Relaxed crystal structures

YCuO3 (P63cm), relaxed in r2SCAN+U:
{"group": "P6_3cm", "cell": {"a": 6.223, "c": 10.942}, "sites": [["Y", "2a", 0, 0, 0.274], ["Y", "4b", "1/3", "2/3", 0.2382], ["Cu", "6c", 0.3334, 0, 0.0028], ["O", "6c", 0.3146, 0, 0.1669], ["O", "6c", 0.6484, 0, 0.3383], ["O", "2a", 0, 0, 0.4863], ["O", "4b", "1/3", "2/3", 0.0159]]}

YCuO3 (C2), relaxed in r2SCAN+U:
{"group": "C2", "cell": {"a": 33.253, "b": 3.666, "c": 6.178, "beta": 98.18}, "sites": [["Y", "4c", 0.0754, 0, 0.4701], ["Y", "4c", 0.0875, 0.5062, 0.9755], ["Y", "4c", 0.2425, 0.4264, 0.7453], ["Cu", "2a", 0, 0.0027, 0], ["Cu", "2b", 0, 0.4996, 0.5], ["Cu", "4c", 0.166, 0.4647, 0.3584], ["Cu", "4c", 0.1656, 0.9656, 0.8609], ["O", "2a", 0, 0.5028, 0], ["O", "2b", 0, 0.9997, 0.5], ["O", "4c", 0.0528, 0.4996, 0.6241], ["O", "4c", 0.0546, 0.0027, 0.1038], ["O", "4c", 0.1108, 0.005, 0.8064], ["O", "4c", 0.1107, 0.4926, 0.3472], ["O", "4c", 0.1575, 0.5786, 0.0601], ["O", "4c", 0.1736, 0.3484, 0.6571], ["O", "4c", 0.2202, 0.9272, 0.9162], ["O", "4c", 0.2216, 0.4393, 0.3717]]}

YCuO3 (P-4m2), relaxed in r2SCAN+U:
{"group": "P-4m2", "cell": {"a": 5.532, "c": 7.901}, "sites": [["Y", "1a", 0, 0, 0], ["Y", "1b", 0.5, 0.5, 0], ["Y", "2g", 0, 0.5, 0.3152], ["Cu", "4j", 0.2492, 0, 0.3346], ["O", "4i", 0.2376, 0.2376, 0.5], ["O", "8l", 0.2392, 0.2465, 0.8279]]}

YCu3O6 (I41/a), relaxed in r2SCAN+U:
{"group": "I4_1/a", "origin": 2, "cell": {"a": 5.665, "c": 28.109}, "sites": [["Y", "8e", 0, 0.25, 0.4544], ["Cu", "8c", 0, 0, 0], ["Cu", "16f", -0.014, -0.0014, 0.3334], ["O", "16f", 0.1492, 0.0141, 0.0576], ["O", "16f", 0.1165, 0.0295, 0.3922], ["O", "16f", 0.1541, 0.0372, 0.7259]]}

YCu3O6 (I41/a), relaxed in HSEsol:
{"group": "I4_1/a", "origin": 2, "cell": {"a": 5.62, "c": 27.711}, "sites": [["Y", "8e", 0, 0.25, 0.4545], ["Cu", "8c", 0, 0, 0], ["Cu", "16f", -0.0151, -0.0018, 0.3335], ["O", "16f", 0.1493, 0.0099, 0.0573], ["O", "16f", 0.1121, 0.0265, 0.3923], ["O", "16f", 0.1548, 0.0342, 0.7257]]}

Y4Cu2O9 (P-421c), relaxed in r2SCAN+U:
{"group": "P-42_1c", "cell": {"a": 8.083, "c": 5.799}, "sites": [["Y", "8e", 0.164, 0.8388, 0.2211], ["Cu", "4d", 0.5, 0, 0.0844], ["O", "8e", 0.2942, 0.0821, 0.1062], ["O", "8e", 0.4223, 0.7774, 0.0834], ["O", "2a", 0, 0, 0]]}

YCuO2 (I41/amd), relaxed in r2SCAN+U:
{"group": "I4_1/amd", "origin": 2, "cell": {"a": 6.677, "c": 10.502}, "sites": [["Y", "8d", 0, 0, 0.5], ["Cu", "8e", 0, 0.25, 0.7526], ["O", "16h", 0, 0.4754, 0.2792]]}

YCuO3 (Pbcm), relaxed in r2SCAN+U:
{"group": "Pbcm", "cell": {"a": 3.75, "b": 12.198, "c": 5.28}, "sites": [["Y", "4d", 0.2444, 0.0824, 0.25], ["Cu", "4d", 0.4155, 0.8265, 0.25], ["O", "4c", 0.342, 0.25, 0], ["O", "8e", 0.2451, 0.5812, 0.511]]}
